Relaxed structures from a DFT study of gaseous P(iPr)Cl2; name: dichloro(isopropyl)phosphine

They can include metastable forms and fragments. An ion may have rearranged or come apart. Learned potentials proposed many of the starting structures.

The neutral form of P(iPr)Cl2 (3 C, 2 Cl, 7 H and 1 P atoms, singlet), relaxed in ωB97X-D3(BJ):
13
pbc="F F F"
P -1.72 -0.148 0.702
C -0.08 1.097 -1.08
C -0.215 -0.248 -0.355
C 1.08 -0.679 0.325
H 0.212 1.892 -0.376
H 0.698 1.031 -1.857
H -1.02 1.4 -1.568
H -0.518 -1.018 -1.09
H 1.396 0.067 1.07
H 1.883 -0.771 -0.424
H 0.972 -1.648 0.833
Cl -1.016 1.028 2.236
Cl -1.673 -2.003 1.583

The cation of P(iPr)Cl2 (3 C, 2 Cl, 7 H and 1 P atoms, charge +1, doublet), relaxed in ωB97X-D3(BJ):
13
pbc="F F F"
P -1.222 -0.747 1.011
C -0.566 1.224 -0.767
C -0.198 -0.217 -0.397
C 1.286 -0.425 -0.06
H -0.292 1.928 0.033
H 0.003 1.501 -1.666
H -1.636 1.338 -0.997
H -0.518 -0.916 -1.191
H 1.608 0.234 0.76
H 1.867 -0.158 -0.957
H 1.52 -1.468 0.195
Cl -0.891 0.342 2.598
Cl -0.961 -2.635 1.437

The anion of P(iPr)Cl2 (3 C, 2 Cl, 7 H and 1 P atoms, charge -1, doublet), relaxed in ωB97X-D3(BJ):
13
pbc="F F F"
P -1.712 -0.421 0.787
C -0.078 1.105 -0.984
C -0.17 -0.24 -0.257
C 1.104 -0.557 0.529
H 0.112 1.928 -0.28
H 0.743 1.078 -1.723
H -1.013 1.334 -1.522
H -0.315 -1.029 -1.011
H 1.247 0.175 1.34
H 1.991 -0.521 -0.131
H 1.044 -1.563 0.971
Cl -1.24 1.509 1.995
Cl -1.713 -2.798 0.287

The neutral form of P(iPr)Cl (3 C, 1 Cl, 7 H and 1 P atoms, doublet), relaxed in ωB97X-D3(BJ):
12
pbc="F F F"
P -0.882 -1.859 -0.276
C -0.702 0.683 0.917
C -0.443 -0.072 -0.389
C 0.981 0.155 -0.904
H -0.026 0.334 1.7
H -0.531 1.754 0.774
H -1.728 0.545 1.267
H -1.152 0.285 -1.148
H 1.155 -0.361 -1.851
H 1.16 1.223 -1.058
H 1.711 -0.21 -0.179
Cl 0.457 -2.476 1.147

The cation of P(iPr)Cl (3 C, 1 Cl, 7 H and 1 P atoms, charge +1, singlet), relaxed in ωB97X-D3(BJ):
12
pbc="F F F"
P -0.039 -1.816 -0.206
C -0.771 0.754 0.958
C -0.574 -0.126 -0.261
C 0.786 0.06 -1.029
H 0.063 0.667 1.654
H -0.851 1.796 0.643
H -1.692 0.483 1.475
H -1.403 -0.065 -0.969
H 1.335 -0.898 -1.302
H 0.626 0.499 -2.012
H 1.497 0.591 -0.4
Cl 1.022 -1.946 1.449

The anion of P(iPr)Cl (3 C, 1 Cl, 7 H and 1 P atoms, charge -1, singlet), relaxed in ωB97X-D3(BJ):
12
pbc="F F F"
P -0.923 -1.897 -0.305
C -0.697 0.692 0.904
C -0.45 -0.09 -0.389
C 0.968 0.173 -0.904
H -0.062 0.295 1.702
H -0.466 1.762 0.786
H -1.736 0.586 1.225
H -1.165 0.268 -1.149
H 1.118 -0.304 -1.875
H 1.177 1.249 -0.997
H 1.697 -0.254 -0.209
Cl 0.538 -2.48 1.211
